Relaxed structures from a DFT study of interstitial H near the interface of amorphous HfO2 on amorphous InGa3Zn2O8

They can include metastable forms and reference structures, such as a clean host or a free molecule. Learned potentials proposed many of the starting structures, and made any amorphous part.

A periodic cell (Ga30HHf40In10O160Zn20, charge -1), relaxed in r2SCAN:
261
Lattice="11 0 0 0 11 0 0 0 25.96" pbc="T T T"
O 6.272 8.396 0.021
Ga 0.863 4.845 0.186
O 0.648 1.339 0.389
Ga 1.813 9.358 0.559
O 4.519 5.737 0.732
O 4.284 10.975 0.662
O 0.489 8.092 0.847
O 10.279 5.834 0.947
O 3.442 8.445 0.917
Zn 4.785 1.873 0.996
In 9.759 2.428 1.105
O 7.711 9.957 1.317
Zn 7.302 0.845 1.71
O 1.834 5.508 1.668
O 7.181 5.843 1.716
Zn 7.081 7.961 1.792
In 9.802 9.792 1.824
O 1.063 10.371 1.946
Ga 1.42 1.285 2.148
O 6.251 2.595 2.128
Zn 5.73 4.546 2.1
Ga 4.511 9.757 2.094
O 3.174 2.015 2.184
Ga 0.513 6.768 2.27
O 9.02 7.763 2.346
O 0.602 3.026 2.398
O 9.361 0.844 2.471
Ga 8.895 5.603 2.546
In 3.477 6.745 2.478
O 8.91 3.715 2.556
Zn 2.628 3.829 2.697
O 5.242 8.057 2.862
O 5.778 0.04 2.975
O 1.718 7.846 3.152
O 4.249 4.862 3.365
O 3.358 10.142 3.481
Zn 7.588 2.828 3.631
O 10.598 5.786 3.56
Zn 4.048 0.984 3.723
Ga 1.514 9.652 3.742
Ga 0.17 4.057 3.912
O 10.332 9.62 3.964
O 1.205 0.744 4.081
O 8.183 6.032 4.307
In 10.117 0.769 4.515
In 9.085 7.935 4.505
Ga 6.763 10.637 4.458
O 1.908 4.258 4.562
Ga 5.481 7.848 4.717
O 7.123 8.87 4.681
O 8.047 0.953 4.925
O 3.478 6.848 4.851
O 10.247 2.937 5.041
O 6.586 3.55 5.049
Ga 3.488 5.005 5.168
O 3.676 1.955 5.276
Ga 7.226 5.151 5.569
O 1.646 9.294 5.596
O 5.911 6.409 5.736
O 5.881 0.242 5.951
In 1.918 1.213 6.076
Zn 5.092 2.858 6.15
Ga 2.769 7.976 6.106
O 4.581 8.64 6.3
O 10.863 0.301 6.55
O 9.771 7.887 6.456
Zn 0.08 9.28 6.745
Ga 7.517 1.062 6.777
Ga 10.444 3.355 6.825
O 4.107 4.486 6.836
Ga 4.776 10.318 7.071
O 10.548 5.131 7.197
O 7.955 5.103 7.278
O 1.062 2.635 7.362
Zn 5.678 7.197 7.448
O 3.092 10.988 7.423
O 6.352 2.294 7.542
O 9.1 2.253 7.578
Ga 9.138 6.56 7.591
O 2.044 7.361 7.673
O 8.397 10.692 7.751
Ga 9.993 0.583 8.23
Zn 0.92 5.82 8.238
O 7.464 7.548 8.207
O 5.891 10.188 8.486
O 0.475 9.857 8.68
In 7.707 3.551 8.753
Ga 4.212 4.63 8.783
Ga 7.532 9.319 8.802
O 4.562 6.582 8.9
Zn 5.44 1.443 9.022
Ga 2.33 10.413 9.018
Zn 1.751 2.66 9.114
O 3.757 2.869 9.171
O 10.251 6.899 9.151
Ga 2.816 7.317 9.433
O 2.32 5.437 9.586
O 3.46 9.055 9.574
O 6.001 4.532 9.658
O 1.905 0.851 10.017
O 7.113 1.899 10.036
Ga 10.772 8.717 10.004
O 9.901 0.981 10.057
O 8.983 9.285 10.114
O 4.477 0.43 10.242
O 9.02 4.152 10.286
In 6.334 6.539 10.265
O 6.47 8.74 10.471
Ga 9.597 5.868 10.596
O 1.327 7.833 10.625
Ga 4.899 9.728 10.629
O 0.925 3.2 10.748
Ga 8.307 0.884 11.004
Zn 0.503 0.553 11.223
O 8.186 6.822 11.172
In 3.577 1.974 11.269
Ga 1.751 4.757 11.411
Zn 6.556 3.001 11.655
O 3.477 4.085 11.673
O 10.962 5.441 11.733
Ga 7.986 8.749 11.678
O 4.998 6.764 11.877
O 0.116 9.66 11.873
In 10.078 3.203 11.969
H 5.277 2.014 12.12
O 7.757 10.629 12.217
O 4.671 9.556 12.43
O 8.189 2.116 12.471
Ga 1.129 8.086 12.514
Ga 4.633 5.139 12.553
O 2.694 0.939 12.874
O 10.849 1.377 12.865
O 2.107 6.401 12.884
O 6.236 4.33 12.983
Zn 5.691 8.105 13.21
O 1.301 3.807 13.324
O 7.598 8.203 13.373
O 10.602 7.495 13.487
Zn 10.325 10.418 13.461
Zn 3.433 10.271 13.618
O 9.703 4.219 13.82
Hf 0.234 5.573 13.873
Hf 1.494 2.015 14.044
Hf 7.385 0.82 14.079
O 2.13 8.697 14.069
O 4.252 5.269 14.418
Zn 8.907 7.461 14.559
O 5.724 2.093 14.722
Hf 3.155 6.958 14.724
O 8.887 10.69 14.744
Hf 5.766 4.087 15.013
O 4.908 7.976 14.98
O 0.497 10.819 15.058
O 8.441 2.155 15.323
O 6.096 10.655 15.277
O 1.639 5.702 15.389
O 2.975 2.446 15.478
O 3.304 10.614 15.537
O 7.351 5.109 15.615
O 10.055 5.978 15.636
O 0.347 2.251 15.727
Hf 9.146 4.096 15.816
Hf 9.918 0.872 16.09
Hf 4.577 1.05 16.098
Hf 1.564 9.506 16.139
O 7.926 7.919 16.17
Hf 6.143 8.898 16.432
O 2.68 7.707 16.618
O 10.983 8.148 16.715
O 5.412 3.985 17.024
Hf 1.804 3.02 17.128
O 10.95 4.15 17.072
Hf 0.672 6.249 17.088
O 10.093 10.412 17.5
O 5.922 1.229 17.612
O 5.464 7.207 17.556
O 8.433 4.289 17.732
Hf 9.122 8.523 17.742
Hf 6.843 5.65 17.794
O 3.481 1.92 17.885
O 9.504 1.861 17.877
O 7.478 9.732 17.907
O 2.136 10.133 17.893
O 2.177 4.845 18.021
O 4.932 9.723 17.956
Hf 3.673 8.099 18.439
O 1.027 1.805 18.547
O 8.236 6.869 18.685
Hf 5.267 2.877 18.785
Hf 10.043 3.669 18.905
O 10.746 5.785 18.921
O 1.642 7.534 18.995
Hf 10.054 0.442 19.245
Hf 6.388 10.962 19.216
Hf 2.657 0.53 19.308
O 6.067 4.797 19.422
O 10.126 8.463 19.549
O 3.827 6.479 19.684
O 6.902 2.118 19.789
Hf 1.772 5.635 19.922
O 4.609 0.95 19.991
O 3.232 9.44 20.101
O 8.349 10.829 20.127
O 0.757 10.816 20.182
O 0.72 3.914 20.334
O 8.848 4.549 20.28
O 4.181 3.459 20.43
Hf 9.456 6.524 20.448
O 9.839 2.104 20.459
Hf 0.96 8.794 20.517
O 6.127 9.763 20.934
O 2.351 1.624 21.135
Hf 4.739 5.337 21.175
Hf 7.606 3.265 21.28
O 0.4 6.81 21.277
O 8.042 7.701 21.322
Hf 0.542 2.298 21.529
O 2.652 5.598 21.749
Hf 8.087 9.645 21.807
Hf 4.358 9.056 21.864
O 10.259 9.478 21.938
Hf 4.204 2.019 21.991
O 6.635 4.911 21.983
O 5.287 7.192 22.019
O 2.274 8.45 22.158
O 6.223 2.144 22.502
O 9.132 5.738 22.495
O 4.221 10.972 22.523
O 8.703 2.81 22.929
O 4.24 3.977 22.903
Hf 7.23 6.687 22.954
O 0.474 3.477 23.128
Hf 1.627 6.769 23.077
O 0.421 0.935 23.234
O 7.176 8.722 23.488
O 8.658 10.77 23.49
Hf 10.652 10.153 23.744
Hf 9.658 4.372 23.861
O 3.166 1.718 24.022
O 0.325 8.207 23.974
O 4.271 8.926 24.018
Hf 7.106 2.203 24.403
O 3.095 6.361 24.41
O 0.304 5.79 24.51
O 5.788 5.966 24.465
Hf 3.922 10.864 24.56
O 6.071 0.316 24.695
Hf 1.27 2.175 24.667
Hf 4.142 4.48 24.791
O 8.447 6.631 24.757
O 8.016 3.953 25.03
O 1.922 10.294 24.957
Hf 7.491 9.953 25.151
O 5.422 3 25.404
Hf 10.184 7.355 25.398
Hf 4.624 7.455 25.363
O 10.666 3.494 25.526
O 2.326 3.824 25.47
O 9.594 9.419 25.498
Zn 7.197 5.494 25.814
O 8.22 1.297 25.882

A periodic cell (Ga30HHf40In10O160Zn20, charge -1), relaxed in r2SCAN:
261
Lattice="11 0 0 0 11 0 0 0 25.96" pbc="T T T"
O 6.265 8.383 0.011
Ga 0.861 4.828 0.189
O 0.635 1.329 0.385
Ga 1.798 9.35 0.549
O 4.504 5.729 0.749
O 4.258 10.987 0.662
O 0.488 8.075 0.837
O 10.264 5.819 0.946
O 3.43 8.448 0.915
Zn 4.766 1.882 0.99
In 9.737 2.44 1.094
O 7.688 9.962 1.306
Zn 7.281 0.855 1.686
O 1.821 5.513 1.67
O 7.169 5.851 1.698
Zn 7.069 7.964 1.777
In 9.781 9.804 1.804
O 1.047 10.37 1.933
Ga 1.404 1.297 2.131
O 6.22 2.618 2.13
Zn 5.699 4.568 2.079
Ga 4.488 9.773 2.089
O 3.159 2.029 2.186
Ga 0.496 6.772 2.264
O 9.01 7.773 2.325
O 0.587 3.045 2.374
O 9.341 0.852 2.452
Ga 8.878 5.607 2.528
In 3.456 6.764 2.473
O 8.885 3.719 2.554
Zn 2.625 3.844 2.7
O 5.224 8.081 2.851
O 5.755 0.062 2.954
O 1.694 7.856 3.153
O 4.231 4.898 3.379
O 3.339 10.16 3.484
Zn 7.542 2.852 3.629
O 10.573 5.803 3.557
Zn 4.038 1.007 3.724
Ga 1.489 9.668 3.719
Ga 0.153 4.075 3.883
O 10.296 9.642 3.955
O 1.166 0.768 4.052
O 8.151 6.055 4.28
Ga 6.74 10.668 4.436
In 10.076 0.799 4.486
In 9.052 7.954 4.478
O 1.885 4.284 4.555
Ga 5.448 7.902 4.704
O 7.098 8.906 4.674
O 8.002 1.01 4.888
O 3.448 6.904 4.858
O 10.224 2.97 5.019
O 6.562 3.563 5.08
Ga 3.451 5.06 5.164
O 3.647 1.974 5.281
Ga 7.183 5.19 5.537
O 1.603 9.346 5.577
O 5.87 6.447 5.701
O 5.835 0.287 5.912
In 1.87 1.232 6.032
Ga 2.74 8.045 6.096
Zn 5.026 2.914 6.183
O 4.556 8.712 6.301
O 9.723 7.918 6.437
O 10.802 0.34 6.52
Ga 7.44 1.142 6.73
Zn 0.014 9.323 6.696
Ga 10.414 3.418 6.792
O 4.063 4.557 6.837
Ga 4.717 10.41 7.056
O 7.919 5.185 7.249
O 10.518 5.173 7.243
O 1.018 2.658 7.311
O 3.008 0.009 7.407
Zn 5.6 7.221 7.406
O 9.06 2.334 7.55
O 6.297 2.338 7.561
Ga 9.069 6.634 7.592
O 2.006 7.472 7.675
O 8.309 10.775 7.694
Ga 9.915 0.635 8.183
O 7.361 7.658 8.172
Zn 0.879 5.927 8.265
O 5.788 10.437 8.516
O 0.372 9.87 8.643
In 7.661 3.626 8.684
Ga 4.167 4.691 8.79
Ga 7.394 9.443 8.774
O 4.503 6.693 8.891
Ga 2.196 10.366 8.949
Zn 1.72 2.691 9.021
Zn 5.481 1.49 9.139
O 3.736 2.882 9.101
O 10.146 6.919 9.161
Ga 2.792 7.429 9.425
O 5.985 4.672 9.548
O 2.335 5.494 9.556
O 3.448 9.195 9.641
O 1.902 0.815 9.994
O 9.914 1.058 10.006
Ga 10.638 8.725 9.978
O 8.856 9.396 10.006
O 7.151 2.075 10.101
In 6.306 6.683 10.179
O 8.859 4.189 10.43
O 6.385 8.858 10.444
O 1.242 7.836 10.512
O 4.771 0.69 10.691
Ga 9.554 5.898 10.66
O 1.152 3.213 10.767
Ga 4.841 9.877 10.79
Ga 8.32 0.951 10.977
In 3.331 2.069 11.147
O 8.154 6.914 11.137
Zn 0.447 0.41 11.159
Ga 1.868 4.901 11.411
Zn 7.296 3.488 11.591
O 3.592 4.126 11.582
Ga 7.95 8.865 11.625
O 10.976 5.387 11.679
O 10.789 9.624 11.739
O 5.149 6.739 11.921
In 10.348 3.15 12.034
H 2.196 9.597 12.186
O 7.655 10.729 12.175
Ga 1.29 8.231 12.434
O 8.457 2.105 12.476
Ga 4.779 5.095 12.514
O 4.754 9.538 12.565
O 2.149 6.43 12.786
O 0.142 1.302 12.88
O 3.026 1.138 12.969
O 6.243 4.096 12.986
O 1.37 3.853 13.292
Zn 5.777 8.082 13.276
O 7.685 8.302 13.34
O 10.717 7.56 13.44
Zn 3.294 10.222 13.527
Zn 10.39 10.353 13.468
O 9.777 4.24 13.787
Hf 0.278 5.643 13.837
Hf 7.44 0.787 14.068
Hf 1.728 2.108 14.064
O 4.293 5.2 14.34
O 2.156 8.519 14.331
Zn 9.033 7.616 14.514
O 5.796 1.997 14.717
O 8.913 10.667 14.728
Hf 3.231 6.895 14.797
O 5 7.877 15.041
Hf 5.687 3.973 15.061
O 0.423 10.57 15.101
O 8.571 2.144 15.295
O 6.161 10.594 15.306
O 1.677 5.639 15.35
O 3.189 2.587 15.507
O 3.245 10.663 15.479
O 7.289 5.035 15.593
O 10.096 5.98 15.599
O 0.614 2.016 15.766
Hf 9.121 4.13 15.752
Hf 10 0.815 16.081
Hf 4.638 0.948 16.092
O 8.02 7.916 16.136
Hf 1.603 9.393 16.159
Hf 6.214 8.842 16.456
O 2.742 7.554 16.715
O 0.038 8.066 16.784
O 10.975 4.05 16.987
O 5.422 3.939 17.069
Hf 0.709 6.155 17.064
Hf 1.889 2.952 17.159
O 10.097 10.358 17.514
O 5.975 1.178 17.62
O 5.538 7.166 17.609
O 8.473 4.252 17.699
Hf 6.853 5.576 17.822
Hf 9.173 8.457 17.76
O 3.521 1.811 17.878
O 9.571 1.804 17.866
O 4.967 9.697 17.931
O 2.238 10.025 17.927
O 2.189 4.788 18.024
O 7.514 9.645 17.956
Hf 3.717 8.064 18.475
O 1.084 1.763 18.596
O 8.262 6.805 18.683
Hf 5.292 2.797 18.809
Hf 10.082 3.619 18.864
O 10.777 5.728 18.891
O 1.69 7.502 19.07
Hf 6.426 10.907 19.22
Hf 10.085 0.397 19.25
Hf 2.692 0.455 19.314
O 6.125 4.705 19.46
O 10.148 8.399 19.579
O 3.865 6.394 19.673
O 6.937 2.06 19.797
Hf 1.802 5.599 19.929
O 4.643 0.912 20.001
O 3.299 9.398 20.141
O 8.379 10.79 20.136
O 0.787 10.753 20.177
O 0.744 3.882 20.331
O 8.887 4.496 20.26
O 9.87 2.066 20.447
O 4.182 3.416 20.428
Hf 9.475 6.472 20.442
Hf 0.976 8.746 20.546
O 6.152 9.722 20.939
O 2.374 1.56 21.153
Hf 4.752 5.289 21.187
Hf 7.623 3.245 21.262
O 0.407 6.749 21.294
O 8.068 7.66 21.328
Hf 0.572 2.266 21.511
O 2.673 5.572 21.759
Hf 8.111 9.608 21.808
Hf 4.392 9.026 21.886
Hf 4.217 1.981 21.993
O 6.649 4.88 22.001
O 5.297 7.152 22.02
O 10.274 9.45 21.95
O 2.288 8.415 22.179
O 6.234 2.121 22.497
O 9.135 5.698 22.494
O 4.253 10.945 22.538
O 8.71 2.776 22.918
O 4.245 3.942 22.905
Hf 7.234 6.661 22.951
O 0.493 3.45 23.118
Hf 1.629 6.737 23.081
O 0.42 0.917 23.233
O 7.153 8.707 23.473
O 8.663 10.739 23.493
Hf 9.677 4.329 23.837
Hf 10.663 10.135 23.752
O 3.17 1.696 24.026
O 0.329 8.185 23.981
O 4.26 8.903 24.036
Hf 7.104 2.195 24.392
O 3.095 6.332 24.42
O 0.3 5.768 24.514
O 5.78 5.943 24.474
Hf 3.92 10.845 24.564
O 6.071 0.303 24.706
Hf 1.273 2.154 24.661
Hf 4.139 4.46 24.783
O 8.431 6.652 24.752
O 1.905 10.287 24.948
O 8.026 3.945 25.011
Hf 7.485 9.931 25.135
O 5.427 2.992 25.403
Hf 10.179 7.336 25.394
Hf 4.62 7.432 25.37
O 10.669 3.478 25.517
O 2.327 3.803 25.478
O 9.594 9.409 25.507
Zn 7.21 5.48 25.801
O 8.217 1.304 25.88

A periodic cell (Ga30HHf40In10O160Zn20, net moment 1 μB), relaxed in r2SCAN:
261
Lattice="11 0 0 0 11 0 0 0 25.96" pbc="T T T"
O 6.293 8.369 -0.002
Ga 0.862 4.829 0.199
O 0.624 1.318 0.368
Ga 1.812 9.339 0.547
O 4.513 5.721 0.726
O 4.281 10.974 0.657
O 0.538 8.031 0.809
O 3.45 8.442 0.905
Zn 4.766 1.876 0.98
O 10.268 5.816 0.95
In 9.725 2.427 1.083
O 7.684 9.95 1.318
Zn 7.276 0.839 1.72
O 1.829 5.495 1.681
O 7.172 5.849 1.706
Zn 7.073 7.956 1.785
In 9.779 9.803 1.821
O 1.034 10.351 1.926
Ga 1.397 1.283 2.117
O 6.215 2.604 2.133
Zn 5.708 4.559 2.092
Ga 4.498 9.758 2.092
O 3.152 2.017 2.165
Ga 0.504 6.763 2.269
O 9.031 7.772 2.32
O 0.585 3.028 2.37
O 9.331 0.849 2.459
O 8.891 3.711 2.546
Ga 8.889 5.596 2.524
In 3.464 6.753 2.458
Zn 2.629 3.827 2.701
O 5.228 8.062 2.856
O 5.763 0.041 2.991
O 1.705 7.843 3.158
O 4.233 4.891 3.379
O 3.336 10.152 3.473
Zn 7.554 2.841 3.619
O 10.582 5.789 3.561
Zn 4.051 1 3.686
Ga 1.497 9.653 3.723
Ga 0.157 4.058 3.878
O 1.166 0.753 4.046
O 10.308 9.63 3.978
O 8.159 6.045 4.279
In 10.075 0.786 4.491
In 9.055 7.939 4.481
Ga 6.732 10.636 4.483
O 1.891 4.248 4.569
Ga 5.444 7.865 4.713
O 7.093 8.869 4.696
O 8.004 0.976 4.92
O 3.466 6.892 4.879
O 10.226 2.956 5.024
O 6.604 3.553 5.084
Ga 3.456 5.04 5.169
O 3.7 1.958 5.254
Ga 7.211 5.183 5.548
O 1.619 9.331 5.593
O 5.872 6.413 5.723
O 5.887 0.213 6.02
In 1.9 1.26 5.986
Zn 5.069 2.906 6.146
Ga 2.751 8.028 6.115
O 4.567 8.69 6.365
O 10.793 0.325 6.547
O 9.73 7.898 6.45
Zn 10.994 9.324 6.652
Ga 7.464 1.137 6.75
Ga 10.426 3.392 6.792
O 4.047 4.499 6.858
Ga 4.718 10.384 7.131
O 1.053 2.663 7.299
O 10.502 5.143 7.278
O 7.906 5.199 7.286
O 3.013 0.043 7.393
Zn 5.648 7.222 7.416
O 6.318 2.346 7.561
O 9.076 2.309 7.575
Ga 9.104 6.616 7.612
O 2.015 7.428 7.695
O 8.273 10.773 7.809
Ga 9.918 0.618 8.206
Zn 0.926 5.865 8.214
O 7.396 7.669 8.223
In 7.685 3.604 8.687
O 0.351 9.828 8.667
O 5.686 10.464 8.713
Ga 4.203 4.645 8.777
O 4.542 6.653 8.9
Ga 7.439 9.433 8.861
Ga 2.152 10.334 8.86
Zn 1.768 2.627 8.994
Zn 5.437 1.572 9.144
O 3.791 2.808 9.194
O 10.187 6.904 9.212
Ga 2.831 7.366 9.419
O 3.417 9.167 9.541
O 5.992 4.603 9.59
O 2.361 5.433 9.551
O 1.997 0.743 10.003
O 9.915 1.026 10.045
Ga 10.702 8.668 10.014
O 7.118 2.033 10.13
In 6.347 6.61 10.176
O 8.931 9.375 10.166
O 8.87 4.145 10.456
O 6.426 8.796 10.458
O 1.338 7.809 10.593
Ga 4.841 9.777 10.59
Ga 9.564 5.862 10.68
O 1.2 3.138 10.767
O 4.854 0.705 10.915
Ga 8.313 0.924 11.009
Zn 0.483 0.407 11.118
In 3.204 2.089 11.244
O 8.16 6.858 11.2
Ga 1.859 4.867 11.373
H 5.582 0.772 11.552
Zn 7.29 3.489 11.589
O 3.557 4.099 11.67
O 10.992 5.299 11.683
Ga 7.935 8.812 11.686
O 5.13 6.706 11.883
O 0.086 9.584 11.852
In 10.32 3.117 12.037
O 7.48 10.742 12.177
O 4.536 9.399 12.349
O 8.408 2.077 12.505
Ga 4.771 5.087 12.535
Ga 1.146 8.03 12.486
O 0.047 1.261 12.813
O 2.116 6.32 12.815
O 2.905 0.979 12.96
O 6.236 4.092 12.987
Zn 5.707 8.088 13.196
O 1.29 3.685 13.367
O 10.605 7.394 13.406
O 7.616 8.301 13.39
Zn 10.422 10.395 13.476
Zn 3.469 10.206 13.63
O 9.713 4.191 13.808
Hf 0.263 5.504 13.875
O 2.126 8.625 14.04
Hf 7.421 0.795 14.106
Hf 1.592 1.911 14.139
O 4.31 5.254 14.375
Zn 8.952 7.485 14.531
O 5.737 2.01 14.709
Hf 3.188 6.932 14.709
O 8.949 10.675 14.705
O 4.923 7.963 14.959
Hf 5.722 4.004 15.059
O 0.553 10.791 15.054
O 8.483 2.132 15.344
O 6.141 10.607 15.28
O 1.671 5.679 15.365
O 3.062 2.458 15.516
O 3.307 10.58 15.523
O 7.314 5.056 15.589
O 10.077 5.952 15.611
O 0.431 2.166 15.793
Hf 9.124 4.097 15.803
Hf 9.951 0.846 16.113
Hf 4.609 0.981 16.125
O 7.966 7.895 16.146
Hf 1.576 9.457 16.168
Hf 6.174 8.853 16.437
O 2.717 7.681 16.599
O 0.003 8.108 16.703
O 5.403 3.923 17.038
O 10.959 4.115 17.048
Hf 0.685 6.201 17.082
Hf 1.84 2.99 17.171
O 5.48 7.169 17.541
O 10.119 10.379 17.5
O 5.953 1.191 17.62
O 8.437 4.261 17.714
Hf 9.14 8.487 17.747
Hf 6.847 5.612 17.812
O 9.522 1.824 17.887
O 3.498 1.861 17.901
O 4.944 9.697 17.929
O 7.494 9.686 17.911
O 2.147 10.111 17.894
O 2.186 4.831 18.014
Hf 3.69 8.068 18.443
O 1.045 1.793 18.583
O 8.235 6.839 18.675
Hf 5.28 2.826 18.815
Hf 10.057 3.64 18.897
O 10.748 5.762 18.9
O 1.658 7.511 18.982
Hf 6.41 10.927 19.232
Hf 10.07 0.411 19.262
Hf 2.673 0.499 19.335
O 6.071 4.757 19.424
O 10.137 8.432 19.545
O 3.84 6.449 19.68
O 6.923 2.081 19.798
Hf 1.78 5.621 19.927
O 4.63 0.922 19.998
O 3.253 9.412 20.093
O 8.362 10.797 20.126
O 0.775 10.779 20.18
O 0.722 3.904 20.321
O 8.848 4.517 20.253
O 4.181 3.431 20.435
Hf 9.462 6.49 20.445
O 9.851 2.079 20.466
Hf 0.968 8.764 20.521
O 6.139 9.736 20.941
O 2.357 1.605 21.139
Hf 4.742 5.309 21.189
Hf 7.623 3.24 21.288
O 0.41 6.782 21.265
O 8.053 7.676 21.31
Hf 0.551 2.295 21.536
O 2.657 5.578 21.748
Hf 8.107 9.616 21.816
Hf 4.366 9.032 21.87
O 10.271 9.464 21.932
Hf 4.207 2.001 22.009
O 6.643 4.885 21.98
O 5.296 7.168 22.017
O 2.281 8.424 22.153
O 6.226 2.125 22.496
O 9.143 5.704 22.456
O 4.215 10.951 22.518
O 8.701 2.807 22.945
O 4.243 3.963 22.904
Hf 7.242 6.661 22.943
O 0.469 3.477 23.127
Hf 1.627 6.745 23.084
O 0.425 0.927 23.225
O 7.214 8.687 23.495
O 8.671 10.751 23.492
Hf 10.665 10.141 23.746
Hf 9.643 4.383 23.885
O 3.164 1.704 24.018
O 0.314 8.185 23.959
O 4.28 8.91 24.013
Hf 7.101 2.182 24.402
O 3.104 6.349 24.401
O 0.312 5.777 24.518
O 5.797 5.947 24.46
Hf 3.917 10.848 24.556
O 6.062 0.293 24.675
Hf 1.263 2.172 24.661
O 8.486 6.526 24.722
Hf 4.139 4.467 24.794
O 1.913 10.273 24.942
O 8.024 3.905 25.072
Hf 7.493 9.95 25.153
O 5.419 2.983 25.392
Hf 10.186 7.343 25.399
Hf 4.637 7.441 25.357
O 10.668 3.483 25.522
O 2.326 3.811 25.474
O 9.599 9.398 25.508
Zn 7.192 5.463 25.812
O 8.2 1.253 25.876
